Relaxed structures from a DFT study of a free-standing (112) film of 8 cation layers cut from tetragonal (P42/nmc) ZrO2; indexed on a 3.6 × 3.6 × 5.2 Å cell, at -3% biaxial strain, bare

They can include metastable forms, forms that only their symmetry keeps from distorting, and reference structures, such as a clean host or a free molecule. Many lattices were held, and may come from another functional. Learned potentials proposed many of the starting structures, and made any amorphous part.

A bulk crystal (ZrO2), relaxed in r2SCAN+rVV10 with the lattice of the film's plane held:
{"group": "C2/c", "cell": {"a": 5.115, "b": 4.931, "c": 5.224, "beta": 93.93}, "sites": [["O", "8f", 0.2499, 0.4985, 0.0507], ["Zr", "4e", 0, 0.2631, 0.25]]}

A film (32 O and 16 Zr atoms), relaxed in r2SCAN+rVV10:
48
Lattice="4.9312 0 0 0 7.0567 0 0 0 28.5" pbc="T T F"
O 3.114 5.615 7.012
O 1.025 1.986 7.471
O 3.408 2.235 7.696
Zr 2.245 0.315 7.816
Zr 2.28 3.995 7.809
O 0.893 5.746 7.93
Zr 4.75 2.14 9.176
O 3.596 0.162 9.337
O 3.552 4.171 9.487
O 1.124 3.715 9.554
O 1.175 0.596 9.717
Zr 0.062 5.689 9.723
O 3.848 2.072 11.139
O 1.388 5.604 11.259
Zr 2.488 0.469 11.428
Zr 2.566 3.915 11.415
O 3.826 5.868 11.602
O 1.442 2.292 11.784
O 1.277 0.249 13.147
O 3.727 3.813 13.128
Zr 0.088 2.223 13.286
O 3.701 0.635 13.441
Zr 4.918 5.74 13.373
O 1.278 4.165 13.478
O 1.207 2.072 15.016
Zr 2.499 0.499 15.13
O 3.716 5.603 15.058
Zr 2.398 4.014 15.207
O 1.209 5.987 15.35
O 3.688 2.424 15.374
O 1.051 3.944 16.714
O 3.6 0.369 16.896
Zr 4.855 2.322 17.081
Zr 0.003 5.766 17.073
O 1.109 0.635 17.236
O 3.578 4.165 17.363
Zr 2.434 0.55 18.775
O 1.319 5.642 18.781
O 1.373 2.524 18.946
O 3.877 2.066 19.013
O 3.83 6.076 19.162
Zr 2.679 4.099 19.325
O 1.605 0.491 20.569
Zr 0.22 2.243 20.691
Zr 0.25 5.923 20.684
O 4.022 4.003 20.803
O 1.472 4.254 21.029
O 4.315 0.623 21.488

A film (32 O and 16 Zr atoms), relaxed in r2SCAN+rVV10:
48
Lattice="4.9312 0 0 0 7.0567 0 0 0 29.3" pbc="T T F"
O 1.947 1.906 7.012
O 3.934 5.327 7.661
O 1.552 5.691 7.794
Zr 2.709 0.334 7.943
Zr 2.702 3.665 7.919
O 4.038 2.085 8.182
O 1.253 3.531 9.249
Zr 0.258 5.502 9.304
O 1.435 0.587 9.602
O 3.869 0.041 9.77
Zr 4.905 2.059 9.963
O 3.776 3.978 10.019
O 1.436 5.431 11.074
Zr 2.417 0.231 11.48
O 3.759 1.89 11.697
O 1.312 2.349 11.707
Zr 2.675 3.964 11.818
O 3.661 5.832 12.227
O 1.182 0.169 13.094
Zr 0.216 2.116 13.469
O 3.766 3.698 13.649
O 1.314 4.21 13.632
Zr 4.858 5.771 13.873
O 3.888 0.641 14.213
O 1.422 2.032 15.088
Zr 2.392 3.959 15.428
O 3.78 5.518 15.669
O 1.301 6.033 15.65
Zr 2.682 0.558 15.832
O 3.647 2.504 16.207
O 1.193 3.899 17.074
Zr 0.207 5.766 17.482
O 3.775 0.325 17.595
O 1.291 0.781 17.605
Zr 4.881 2.443 17.822
O 3.899 4.3 18.227
Zr 2.436 0.616 19.339
O 1.305 5.752 19.285
O 1.4 2.633 19.53
O 3.898 2.087 19.697
Zr 2.72 4.23 19.998
O 3.713 6.201 20.056
O 1.569 0.59 21.12
Zr 0.238 2.338 21.358
Zr 0.235 6.063 21.381
O 4.016 4.042 21.507
O 1.466 4.401 21.641
O 4.408 0.768 22.288
